Computed properties of Au3InGa2C3 (P-62m)

Au3InGa2C3 was built from Tl3InGa2C3 (P-62m; itself a randomly generated crystal) by replacing Tl by Au.

How was it computed?
We optimised the atoms and lattice with plane-wave PBEsol in Quantum ESPRESSO, keeping the symmetry. For comparison we relaxed it with the machine-learned potential PET-MAD-S 1.6.

Computing times, on virtual CPUs of a shared server
Method | k-points | One run
PBEsol (Quantum ESPRESSO) | 6×6×6 | 82 s on 4 CPUs
PET-MAD-S 1.6 | n/a | under 1 s on 1 CPU
One run is the wall time to compute the 9-atom cell from scratch, at fixed geometry with those k-points, plus any analysis of its bands, orbitals and charges, which differs between methods.

An atom moved by 2.0 Å as the cell relaxed, so its bonds may not be those that it was built with. The cell's proportions changed by 24% as it relaxed. A machine-learned potential finds that this structure, once disturbed, distorts and gains at least 7 meV per atom. The density of states is a broadened average over interpolated bands, and can be 20% or more from the value at the Fermi level itself. In a related crystal, the density of states at E_F still moved on a denser k-mesh. The formation energy's elemental references include diamond-cubic C.

Where are the atoms?
data_Au3InGa2C3
_symmetry_space_group_name_H-M 'P-62m'
_symmetry_Int_Tables_number 189
_cell_length_a 6.263
_cell_length_b 6.263
_cell_length_c 4.196
_cell_angle_alpha 90
_cell_angle_beta 90
_cell_angle_gamma 120
loop_
_atom_site_label
_atom_site_fract_x
_atom_site_fract_y
_atom_site_fract_z
C1 0 0.6358 0
Ga1 0.3333 0.6667 0
In1 0 0 0
Au1 0 0.6783 0.5

What is known of its stability?
At 0 K, PET-MAD-S 1.6 finds a vibration that is very soft or unstable. In PBEsol it is unstable against its elements.

What does the calculation predict?
Formation energy (eV/atom): PBEsol gives 0.616, PET-MAD-S 1.6 gives 0.501
Volume per atom (Å³): PBEsol gives 15.84, PET-MAD-S 1.6 gives 16.05
Bulk modulus (GPa): PET-MAD-S 1.6 gives 121
Density of states at E_F (states/eV per atom): PBEsol gives 0.16

It has no band gap in PBEsol.